Relaxed surfaces of SSb2Se2 (P-3m1)

Miller indices refer to the conventional cell with roughly a = 4.0 Å, c = 9.6 Å. A slab's termination, or an adsorbate's site, needn't be the most stable one. Unless it was free, the lattice is the bulk crystal's, which may come from another functional.

A (0001) slab (2 S, 4 Sb and 4 Se atoms), relaxed in r2SCAN+rVV10:
10
Lattice="3.978 0 0 -1.989 3.445 0 0 0 30.6311" pbc="T T F"
Se 0 2.297 7.144
Sb 1.989 1.148 8.704
S 0 0 10.47
Sb 0 2.297 12.228
Se 1.989 1.148 13.796
Se 0 2.297 16.836
Sb 1.989 1.148 18.403
S 0 0 20.162
Sb 0 2.297 21.927
Se 1.989 1.148 23.487
